Relaxed surfaces of VMn8Si2B9 (Cmcm)

Miller indices refer to the conventional cell with roughly a = 3.0 Å, b = 79.0 Å, c = 2.9 Å. A slab's termination, or an adsorbate's site, needn't be the most stable one. Unless it was free, the lattice is the bulk crystal's, which may come from another functional.

A (010) slab (36 B, 32 Mn, 8 Si and 4 V atoms, net moment 2.3 μB), relaxed in r2SCAN with the first 64 atoms held:
80
Lattice="4.1906 0 0 0.0657 4.19 0 0 0 54.0512" pbc="T T F"
Mn 3.675 0.524 12.254
Mn 1.613 2.619 12.254
Si 1.58 0.524 13.633
Si 3.708 2.619 13.633
Mn 3.675 0.524 15.066
Mn 1.613 2.619 15.066
B 1.58 0.524 15.692
B 3.708 2.619 15.692
B 0.548 1.571 16.674
B 2.677 3.666 16.674
Mn 2.644 1.571 17.269
Mn 0.581 3.666 17.269
Mn 0.548 1.571 18.889
Mn 2.677 3.666 18.889
B 2.644 1.571 19.464
B 0.581 3.666 19.464
B 3.675 0.524 20.509
B 1.613 2.619 20.509
Mn 1.58 0.524 21.082
Mn 3.708 2.619 21.082
Mn 3.675 0.524 22.7
Mn 1.613 2.619 22.7
B 1.58 0.524 23.274
B 3.708 2.619 23.274
B 0.548 1.571 24.322
B 2.677 3.666 24.322
Mn 2.644 1.571 24.9
Mn 0.581 3.666 24.9
Mn 0.548 1.571 26.525
Mn 2.677 3.666 26.525
B 2.644 1.571 27.08
B 0.581 3.666 27.08
B 3.675 0.524 28.034
B 1.613 2.619 28.034
V 1.58 0.524 28.91
V 3.708 2.619 28.91
B 3.675 0.524 29.765
B 1.613 2.619 29.765
B 2.644 1.571 30.639
B 0.581 3.666 30.639
V 0.548 1.571 31.494
V 2.677 3.666 31.494
B 2.644 1.571 32.37
B 0.581 3.666 32.37
B 3.675 0.524 33.324
B 1.613 2.619 33.324
Mn 1.58 0.524 33.879
Mn 3.708 2.619 33.879
Mn 3.675 0.524 35.504
Mn 1.613 2.619 35.504
B 1.58 0.524 36.082
B 3.708 2.619 36.082
B 0.548 1.571 37.13
B 2.677 3.666 37.13
Mn 2.644 1.571 37.704
Mn 0.581 3.666 37.704
Mn 0.548 1.571 39.322
Mn 2.677 3.666 39.322
B 2.644 1.571 39.895
B 0.581 3.666 39.895
B 3.675 0.524 40.94
B 1.613 2.619 40.94
Mn 1.58 0.524 41.515
Mn 3.708 2.619 41.515
Si 3.675 0.524 7.498
Mn 1.58 0.524 8.695
Mn 3.708 2.619 8.695
Si 1.612 2.619 9.642
Si 3.675 0.524 9.819
Si 1.58 0.524 11.119
Si 3.708 2.619 11.119
Mn 3.677 0.526 43.139
Mn 1.61 2.616 43.139
B 1.573 0.531 43.714
B 3.714 2.612 43.714
B 0.548 1.571 44.731
B 2.677 3.666 44.663
Mn 2.644 1.571 45.405
Mn 0.581 3.666 45.405
Si 2.677 3.666 46.75

A (010) slab (18 B, 16 Mn, 4 Si and 2 V atoms), relaxed in r2SCAN:
40
Lattice="2.9399 0 0 0 2.9863 0 0 0 52.6747" pbc="T T F"
Si 0.735 0 7.279
Mn 2.205 1.493 8.412
Si 0.735 0 9.736
Mn 2.205 1.493 11.204
B 0.735 0 11.819
B 2.205 0 12.804
Mn 0.735 1.493 13.403
Mn 2.205 0 15.023
B 0.735 1.493 15.599
B 2.205 1.493 16.644
Mn 0.735 0 17.219
Mn 2.205 1.493 18.836
B 0.735 0 19.41
B 2.205 0 20.457
Mn 0.735 1.493 21.036
Mn 2.205 0 22.661
B 0.735 1.493 23.216
B 2.205 1.493 24.169
V 0.735 0 25.045
B 2.205 1.493 25.901
B 0.735 1.493 26.774
V 2.205 0 27.629
B 0.735 1.493 28.506
B 2.205 1.493 29.459
Mn 0.735 0 30.014
Mn 2.205 1.493 31.638
B 0.735 0 32.217
B 2.205 0 33.265
Mn 0.735 1.493 33.839
Mn 2.205 0 35.456
B 0.735 1.493 36.03
B 2.205 1.493 37.076
Mn 0.735 0 37.651
Mn 2.205 1.493 39.272
B 0.735 0 39.87
B 2.205 0 40.856
Mn 0.735 1.493 41.471
Si 2.205 0 42.939
Mn 0.735 1.493 44.263
Si 2.205 0 45.396
